Relaxed surfaces of NiCu5As6Ca6 (P-62m)

Miller indices refer to the conventional cell with roughly a = 7.2 Å, c = 8.0 Å. A slab's termination, or an adsorbate's site, needn't be the most stable one. Unless it was free, the lattice is the bulk crystal's, which may come from another functional.

A (11-22) slab (24 As, 24 Ca, 20 Cu and 4 Ni atoms), relaxed in r2SCAN with the first 36 atoms held:
72
Lattice="10.7711 0 0 0 12.3511 0 0 0 23.951" pbc="T T F"
Cu 1.447 0 10.211
As 6.826 2.031 10.218
Cu 1.454 4.111 10.203
As 6.858 6.176 10.182
Cu 1.454 8.24 10.203
As 6.826 10.32 10.218
Ca 9.13 4.146 10.624
Ca 9.13 8.205 10.624
Ca 9.097 0 10.661
Ca 3.779 2.03 10.654
Ca 3.746 6.176 10.691
Ca 3.779 10.321 10.654
Ni 6.05 0 11.097
As 0.665 2.059 11.097
Cu 6.05 4.117 11.097
As 0.665 6.176 11.097
Cu 6.05 8.234 11.097
As 0.665 10.293 11.097
As 4.497 0 12.854
Cu 9.864 2.065 12.875
As 4.466 4.144 12.89
Cu 9.857 6.176 12.883
As 4.466 8.207 12.89
Cu 9.864 10.287 12.875
Ca 6.769 2.03 13.296
Ca 1.419 4.146 13.326
Ca 6.737 6.176 13.333
Ca 1.419 8.205 13.326
Ca 6.769 10.321 13.296
Ca 1.386 0 13.364
As 9.075 0 13.769
Cu 3.69 2.059 13.769
As 9.075 4.117 13.769
Ni 3.69 6.176 13.769
As 9.075 8.234 13.769
Cu 3.69 10.293 13.769
As 9.174 0 7.596
Cu 3.58 2.057 7.644
As 9.118 4.148 7.619
As 9.118 8.203 7.619
Cu 3.58 10.294 7.644
Cu 3.573 6.176 7.663
Ca 0.5 2.054 7.967
Ca 0.485 6.176 8.001
Ca 0.5 10.297 7.967
Ca 6.164 4.14 8.098
Ca 6.164 8.211 8.098
Ca 6.141 0 8.171
As 2.97 0 8.277
As 3.004 4.114 8.31
As 3.004 8.237 8.31
Cu 8.344 2.06 8.354
Ni 8.304 6.176 8.358
Cu 8.344 10.291 8.354
Cu 7.504 0 15.575
As 2.093 2.05 15.613
Cu 7.543 4.109 15.59
As 2.16 6.176 15.575
Cu 7.543 8.242 15.59
As 2.093 10.302 15.613
Ca 9.759 2.011 15.886
Ca 9.739 6.176 15.882
Ca 9.759 10.34 15.886
Ca 4.606 4.154 16.014
Ca 4.606 8.197 16.014
Ca 4.545 0 16.069
Ni 1.55 0 16.235
Cu 1.524 4.127 16.302
Cu 1.524 8.224 16.302
As 6.685 2.058 16.362
As 6.748 6.176 16.411
As 6.685 10.293 16.362

A (0001) slab (24 As, 24 Ca, 20 Cu and 4 Ni atoms), relaxed in r2SCAN with the first 30 atoms held:
72
Lattice="7.1309 0 0 0 12.3511 0 0 0 31.1651" pbc="T T F"
As 0 0 13.541
Cu 2.384 0 13.541
As 3.565 2.059 13.541
Cu 5.939 2.065 13.541
As 0 4.117 13.541
Cu 2.373 4.111 13.541
As 3.565 6.176 13.541
Cu 5.949 6.176 13.541
As 0 8.234 13.541
Cu 2.373 8.24 13.541
As 3.565 10.293 13.541
Cu 5.939 10.287 13.541
Ca 4.787 0 15.583
Ca 1.172 2.03 15.583
Ca 4.737 4.146 15.583
Ca 1.221 6.176 15.583
Ca 4.737 8.205 15.583
Ca 1.172 10.321 15.583
Ni 0 0 17.577
As 2.345 0 17.577
As 5.958 2.031 17.577
Cu 3.565 2.059 17.577
Cu 0 4.117 17.577
As 2.393 4.144 17.577
Ni 3.565 6.176 17.577
As 5.911 6.176 17.577
Cu 0 8.234 17.577
As 2.393 8.207 17.577
Cu 3.565 10.293 17.577
As 5.958 10.32 17.577
Ca 1.14 2.024 7.849
Ca 1.226 6.286 7.852
Ca 4.843 12.259 7.883
As 2.412 4.151 9.399
As 5.883 6.193 9.432
As 2.347 12.304 9.414
Ni 7.129 0.014 9.472
Cu 3.571 2.059 9.454
As 5.944 2.057 9.525
Cu 7.104 4.159 9.465
Ni 3.554 6.184 9.453
Cu 7.113 8.258 9.503
Cu 3.58 10.228 9.48
As 2.391 8.205 9.58
As 5.977 10.314 9.587
Ca 1.175 2.034 11.522
Ca 4.732 4.191 11.453
Ca 1.204 6.187 11.525
Ca 4.744 8.2 11.475
Ca 1.184 10.293 11.478
Ca 4.776 12.334 11.544
Ca 1.172 10.345 19.549
Ca 4.786 0.023 19.598
Ca 1.188 2.041 19.61
Ca 4.736 4.129 19.557
Ca 1.226 6.143 19.612
Ca 4.73 8.189 19.557
As 3.577 2.057 21.543
As 0.005 4.11 21.546
As 0.007 0.011 21.595
Cu 2.391 0.052 21.625
Cu 5.966 2.028 21.563
Cu 5.965 6.154 21.63
Cu 5.932 10.329 21.585
Cu 2.342 4.083 21.668
As 0.003 8.23 21.659
Cu 2.364 8.218 21.66
As 3.563 10.311 21.681
As 3.543 6.154 21.787
Ca 4.807 3.981 23.225
Ca 4.779 8.251 23.289
Ca 1.164 10.393 23.259

A (10-12) slab (24 As, 24 Ca, 20 Cu and 4 Ni atoms), relaxed in r2SCAN:
72
Lattice="7.1309 0 0 0 14.7552 0 0 0 28.4957" pbc="T T F"
Ca 4.882 3.566 7.687
As 5.985 6.259 8.085
Cu 2.058 13.014 8.128
As 7.059 13.821 8.19
Cu 3.7 6.006 8.299
Ca 4.926 8.987 8.682
Ca 1.092 1.56 8.789
As 2.248 4.34 9.042
Cu 6.098 11.838 9.026
Ni 7.056 4.403 9.109
As 3.693 11.714 9.095
Ca 1.115 7.18 9.755
Ca 4.728 14.46 9.81
Cu 3.529 2.662 10.214
Cu 2.412 10.043 10.151
As 5.915 2.702 10.303
As 0.04 10.074 10.28
Ca 4.801 5.515 10.922
Ca 1.233 12.877 10.869
Cu 7.101 0.914 11.407
As 3.555 8.315 11.365
Cu 5.956 8.376 11.429
As 2.397 0.955 11.475
Ca 4.753 11.222 11.927
Ca 1.158 3.799 11.953
Cu 2.382 6.624 12.543
As 0.001 6.621 12.571
Ni 3.557 14.005 12.57
As 5.9 14.009 12.64
Ca 4.737 2.038 13.125
Ca 1.19 9.464 13.09
As 3.555 4.905 13.694
Cu 5.931 4.9 13.701
Cu 0.009 12.275 13.703
As 2.4 12.315 13.692
Ca 1.206 0.335 14.245
Ca 4.771 7.745 14.251
Cu 2.366 3.18 14.795
As 7.12 3.175 14.801
As 5.966 10.52 14.804
Cu 3.574 10.56 14.793
Ca 1.172 6.042 15.371
Ca 4.756 13.371 15.406
As 3.567 1.459 15.924
As 2.334 8.826 15.856
Ni 7.122 8.83 15.926
Cu 5.948 1.456 15.952
Ca 4.723 4.281 16.543
Ca 1.188 11.614 16.569
As 5.963 7.125 17.021
Cu 3.536 7.166 17.089
Cu 2.391 14.459 17.066
As 7.12 14.52 17.131
Ca 1.236 2.565 17.574
Ca 4.798 9.958 17.626
As 2.35 5.378 18.193
As 3.606 12.761 18.216
Cu 7.094 5.418 18.281
Cu 5.977 12.792 18.344
Ca 4.681 0.9 18.741
Ca 1.163 8.375 18.685
Ni 3.491 3.677 19.387
As 0.128 11.121 19.4
As 5.813 3.74 19.454
Cu 2.533 10.997 19.47
Ca 4.657 6.521 19.707
Ca 1.36 13.848 19.813
Cu 0.135 2.074 20.197
As 3.493 9.014 20.306
As 2.42 1.821 20.411
Cu 5.623 9.821 20.367
Ca 1.316 4.515 20.809

A (11-23) slab (30 As, 30 Ca, 25 Cu and 5 Ni atoms), relaxed in r2SCAN with the first 33 atoms held:
90
Lattice="12.3511 0 0 6.1755 13.4007 0 0 0 25.7293" pbc="T T F"
As 4.144 2.953 10.919
As 8.207 2.953 10.919
As 12.351 2.991 10.89
Cu 2.059 2.017 11.625
Ni 6.176 2.017 11.625
Cu 10.293 2.017 11.625
Ca 6.176 5.09 11.806
Ca 10.321 5.129 11.776
Ca 14.381 5.129 11.776
Cu 6.176 8.237 11.987
Cu 10.287 8.246 11.981
Cu 14.416 8.246 11.981
As 4.117 7.294 12.699
As 8.234 7.294 12.699
As 12.351 7.294 12.699
Ca 8.205 10.434 12.887
Ca 12.351 10.395 12.917
Ca 16.497 10.434 12.887
As 6.176 0.145 13.038
As 2.031 0.107 13.067
As 10.32 0.107 13.067
Ni 6.176 12.572 13.773
Cu 10.293 12.572 13.773
Cu 14.41 12.572 13.773
Ca 4.146 2.283 13.924
Ca 8.205 2.283 13.924
Ca 12.351 2.244 13.953
Cu 4.111 5.4 14.129
Cu 8.24 5.4 14.129
Cu 12.351 5.391 14.135
As 2.059 4.448 14.847
As 6.176 4.448 14.847
As 10.293 4.448 14.847
Ca 6.176 11.11 7.632
Cu 4.114 0.08 7.716
Cu 8.237 0.08 7.716
Cu 12.351 0.556 7.921
As 8.198 13.072 8.369
As 16.504 13.072 8.369
As 12.351 13.136 8.457
Ca 2.077 2.743 8.713
Ca 10.274 2.743 8.713
Ca 6.176 2.679 8.764
As 10.33 5.738 8.847
As 14.372 5.738 8.847
As 6.176 5.823 8.828
Cu 4.124 4.846 9.408
Cu 8.227 4.846 9.408
Ni 12.351 4.796 9.404
Ca 4.078 7.82 9.674
Ca 8.273 7.82 9.674
Ca 12.351 7.858 9.651
Cu 8.276 11.038 9.723
Cu 16.426 11.038 9.723
Cu 12.351 11.07 9.681
As 6.176 10.029 10.339
As 10.309 10.115 10.505
As 14.393 10.115 10.505
Ca 10.342 13.238 10.725
Ca 14.361 13.238 10.725
Ca 6.176 13.213 10.832
Ca 10.296 7.579 14.975
Ca 14.407 7.579 14.975
Ca 6.176 7.561 15.065
As 6.176 10.703 15.181
As 10.318 10.706 15.321
As 14.384 10.706 15.321
Cu 8.187 9.74 15.999
Cu 16.515 9.74 15.999
Ni 12.351 9.785 16.119
Ca 8.166 12.975 16.061
Ca 12.351 12.959 16.089
Ca 16.536 12.975 16.061
Cu 6.176 2.52 16.307
Cu 2.074 2.554 16.328
Cu 10.278 2.554 16.328
As 4.114 1.55 16.921
As 8.237 1.55 16.921
As 12.351 1.602 16.962
Ca 12.351 4.589 17.039
Ca 4.205 4.666 17.06
Ca 8.146 4.666 17.06
As 4.111 7.713 17.381
As 8.24 7.713 17.381
As 12.351 7.799 17.453
Cu 10.298 6.89 17.875
Cu 14.404 6.89 17.875
Ni 6.176 7.14 17.899
Ca 10.237 9.769 18.061
Ca 14.465 9.769 18.061

A (11-22) slab (18 As, 18 Ca, 15 Cu and 3 Ni atoms), relaxed in RPBE with the first 30 atoms held:
54
Lattice="11.0013 0 0 0 12.5934 0 0 0 21.4129" pbc="T T F"
As 9.385 0 6.33
Cu 3.655 2.098 6.359
As 9.32 4.236 6.354
Cu 3.638 6.297 6.378
As 9.32 8.358 6.354
Cu 3.655 10.495 6.359
Ca 0.512 2.093 6.743
Ca 0.512 10.5 6.743
Ca 0.487 6.297 6.785
Ca 6.302 4.221 6.894
Ca 6.302 8.372 6.894
As 3.048 0 7.042
Ca 6.284 0 6.962
Cu 8.538 2.099 7.135
As 3.072 4.193 7.068
Ni 8.5 6.297 7.148
As 3.072 8.401 7.068
Cu 8.538 10.494 7.135
Cu 1.491 0 9.021
As 6.985 2.068 9.029
Cu 1.499 4.191 9.012
As 7.021 6.297 8.988
Cu 1.499 8.402 9.012
As 6.985 10.526 9.029
Ca 9.335 4.23 9.434
Ca 9.335 8.363 9.434
Ca 9.298 0 9.476
Ca 3.883 2.067 9.477
Ca 3.846 6.297 9.519
Ca 3.883 10.527 9.477
As 0.768 2.101 9.918
As 0.74 6.297 9.892
As 0.768 10.492 9.918
Ni 6.172 0 9.993
Cu 6.179 4.182 10.003
Cu 6.179 8.411 10.003
Cu 10.149 2.109 11.747
Cu 10.109 6.297 11.736
Cu 10.149 10.484 11.747
As 4.636 0 11.812
As 4.576 4.207 11.855
As 4.576 8.386 11.855
Ca 1.387 0 12.058
Ca 1.413 4.248 12.053
Ca 1.413 8.345 12.053
Ca 7.169 2.058 12.203
Ca 7.169 10.536 12.203
Ca 7.103 6.297 12.266
Ni 4.001 6.297 12.459
As 9.354 0 12.624
Cu 3.998 2.088 12.58
As 9.285 4.198 12.573
As 9.285 8.395 12.573
Cu 3.998 10.506 12.58

A (11-22) slab with C added as an adsorbate (18 As, 1 C, 18 Ca, 15 Cu and 3 Ni atoms), relaxed in RPBE with the first 30 atoms held:
55
Lattice="11.0013 0 0 0 12.5934 0 0 0 21.4129" pbc="T T F"
As 9.324 0 6.272
As 9.262 4.198 6.32
As 9.262 8.395 6.32
Cu 3.984 2.087 6.365
Cu 3.984 10.506 6.365
Ni 4.02 6.297 6.462
Ca 7.088 6.297 6.65
Ca 7.143 2.064 6.717
Ca 7.143 10.53 6.717
Ca 1.366 0 6.86
Ca 1.395 4.243 6.86
Ca 1.395 8.351 6.86
As 4.639 0 7.139
Cu 10.121 2.108 7.133
As 4.574 4.206 7.097
Cu 10.084 6.297 7.144
As 4.574 8.387 7.097
Cu 10.121 10.486 7.133
Ni 6.196 0 8.988
As 0.695 2.099 8.988
Cu 6.196 4.198 8.988
As 0.695 6.297 8.988
Cu 6.196 8.396 8.988
As 0.695 10.494 8.988
Ca 9.298 0 9.436
Ca 3.883 2.067 9.435
Ca 3.846 6.297 9.393
Ca 3.883 10.527 9.435
Ca 9.335 4.23 9.478
Ca 9.335 8.363 9.478
As 6.948 2.068 9.86
As 6.897 6.297 9.897
As 6.948 10.525 9.86
Cu 1.519 0 9.982
Cu 1.551 4.192 9.995
Cu 1.551 8.402 9.995
Cu 8.629 2.114 11.714
Cu 8.629 10.48 11.714
As 3.081 0 11.921
Ca 6.319 0 11.912
As 3.094 4.327 11.924
C 6.421 6.297 11.905
As 3.094 8.266 11.924
Ni 8.242 6.297 11.973
Ca 0.554 2.126 12.208
Ca 6.316 3.888 12.207
Ca 0.623 6.297 12.215
Cu 4.513 6.297 12.243
Ca 6.316 8.706 12.207
Ca 0.554 10.467 12.208
Cu 3.656 2.16 12.504
Cu 3.656 10.433 12.504
As 9.409 0 12.578
As 9.426 4.277 12.564
As 9.426 8.316 12.564

A (11-22) slab with C added as an adsorbate (18 As, 1 C, 18 Ca, 15 Cu and 3 Ni atoms), relaxed in RPBE with the first 30 atoms held:
55
Lattice="11.0013 0 0 0 12.5934 0 0 0 21.4129" pbc="T T F"
As 9.324 0 6.272
As 9.262 4.198 6.32
As 9.262 8.395 6.32
Cu 3.984 2.087 6.365
Cu 3.984 10.506 6.365
Ni 4.02 6.297 6.462
Ca 7.088 6.297 6.65
Ca 7.143 2.064 6.717
Ca 7.143 10.53 6.717
Ca 1.366 0 6.86
Ca 1.395 4.243 6.86
Ca 1.395 8.351 6.86
As 4.639 0 7.139
Cu 10.121 2.108 7.133
As 4.574 4.206 7.097
Cu 10.084 6.297 7.144
As 4.574 8.387 7.097
Cu 10.121 10.486 7.133
Ni 6.196 0 8.988
As 0.695 2.099 8.988
Cu 6.196 4.198 8.988
As 0.695 6.297 8.988
Cu 6.196 8.396 8.988
As 0.695 10.494 8.988
Ca 9.298 0 9.436
Ca 3.883 2.067 9.435
Ca 3.846 6.297 9.393
Ca 3.883 10.527 9.435
Ca 9.335 4.23 9.478
Ca 9.335 8.363 9.478
As 6.915 2.068 9.889
Cu 1.551 4.177 9.941
As 6.982 6.314 9.939
As 6.892 10.523 9.877
Cu 1.51 0.003 9.971
Cu 1.535 8.398 9.952
Cu 8.577 10.364 11.711
Cu 8.544 2.09 11.752
Ni 8.591 6.539 11.831
As 3.147 4.186 11.851
As 3.029 8.381 11.918
As 3.045 12.579 11.924
Ca 6.301 12.579 11.942
Ca 6.381 4.226 12.007
Ca 6.238 8.392 11.973
Ca 0.626 6.142 12.135
C 8.979 8.465 12.06
Ca 0.49 2.09 12.198
Ca 0.528 10.505 12.154
As 9.38 4.262 12.532
As 9.371 12.512 12.539
Cu 3.662 2.084 12.576
Cu 3.715 6.289 12.551
Cu 3.654 10.479 12.585
As 9.403 7.725 13.703

A (11-22) slab with C added as an adsorbate (18 As, 1 C, 18 Ca, 15 Cu and 3 Ni atoms), relaxed in RPBE with the first 30 atoms held:
55
Lattice="11.0013 0 0 0 12.5934 0 0 0 21.4129" pbc="T T F"
As 9.324 0 6.272
As 9.262 4.198 6.32
As 9.262 8.395 6.32
Cu 3.984 2.087 6.365
Cu 3.984 10.506 6.365
Ni 4.02 6.297 6.462
Ca 7.088 6.297 6.65
Ca 7.143 2.064 6.717
Ca 7.143 10.53 6.717
Ca 1.366 0 6.86
Ca 1.395 4.243 6.86
Ca 1.395 8.351 6.86
As 4.639 0 7.139
Cu 10.121 2.108 7.133
As 4.574 4.206 7.097
Cu 10.084 6.297 7.144
As 4.574 8.387 7.097
Cu 10.121 10.486 7.133
Ni 6.196 0 8.988
As 0.695 2.099 8.988
Cu 6.196 4.198 8.988
As 0.695 6.297 8.988
Cu 6.196 8.396 8.988
As 0.695 10.494 8.988
Ca 9.298 0 9.436
Ca 3.883 2.067 9.435
Ca 3.846 6.297 9.393
Ca 3.883 10.527 9.435
Ca 9.335 4.23 9.478
Ca 9.335 8.363 9.478
Cu 1.527 0.018 9.948
As 6.915 2.078 9.874
As 6.893 6.284 9.912
As 6.941 10.516 9.912
Cu 1.54 4.192 9.95
Cu 1.527 8.41 9.965
Ni 8.56 6.315 11.62
Cu 8.533 2.139 11.718
Cu 8.503 10.618 11.785
As 3.098 0.026 11.896
As 3.084 4.221 11.888
As 3.039 8.434 11.914
Ca 6.275 0.052 11.954
Ca 6.319 4.212 12
Ca 6.356 8.383 12.01
Ca 0.473 6.285 12.136
Ca 0.53 2.173 12.181
Ca 0.634 10.693 12.172
C 9.124 7.821 12.308
As 9.342 4.264 12.54
As 9.44 0.087 12.571
Cu 3.684 2.129 12.576
Cu 3.642 6.33 12.556
Cu 3.723 10.517 12.572
As 9.22 9.126 13.574

A (11-22) slab (18 As, 18 Ca, 15 Cu and 3 Ni atoms), relaxed in RPBE with the first 30 atoms held:
54
Lattice="11.0013 0 0 0 12.5934 0 0 0 21.4129" pbc="T T F"
As 9.324 0 6.272
As 9.262 4.198 6.32
As 9.262 8.395 6.32
Cu 3.984 2.087 6.365
Cu 3.984 10.506 6.365
Ni 4.02 6.297 6.462
Ca 7.088 6.297 6.65
Ca 7.143 2.064 6.717
Ca 7.143 10.53 6.717
Ca 1.366 0 6.86
Ca 1.395 4.243 6.86
Ca 1.395 8.351 6.86
As 4.639 0 7.139
Cu 10.121 2.108 7.133
As 4.574 4.206 7.097
Cu 10.084 6.297 7.144
As 4.574 8.387 7.097
Cu 10.121 10.486 7.133
Ni 6.196 0 8.988
As 0.695 2.099 8.988
Cu 6.196 4.198 8.988
As 0.695 6.297 8.988
Cu 6.196 8.396 8.988
As 0.695 10.494 8.988
Ca 9.298 0 9.436
Ca 3.883 2.067 9.435
Ca 3.846 6.297 9.393
Ca 3.883 10.527 9.435
Ca 9.335 4.23 9.478
Ca 9.335 8.363 9.478
As 6.924 2.072 9.891
As 6.962 6.296 9.915
As 6.924 10.52 9.892
Cu 1.502 0 9.979
Cu 1.524 4.19 9.969
Cu 1.525 8.403 9.969
Ni 8.483 6.296 11.74
Cu 8.522 2.099 11.752
Cu 8.523 10.493 11.751
As 3.049 -0.001 11.912
As 3.077 4.192 11.882
As 3.076 8.399 11.885
Ca 6.278 0 11.96
Ca 6.297 4.223 12.024
Ca 6.297 8.37 12.025
Ca 0.496 2.098 12.197
Ca 0.476 6.296 12.151
Ca 0.496 10.496 12.197
As 9.31 4.235 12.547
As 9.311 8.357 12.545
As 9.369 -0.001 12.576
Cu 3.657 2.097 12.585
Cu 3.645 6.295 12.565
Cu 3.658 10.494 12.583
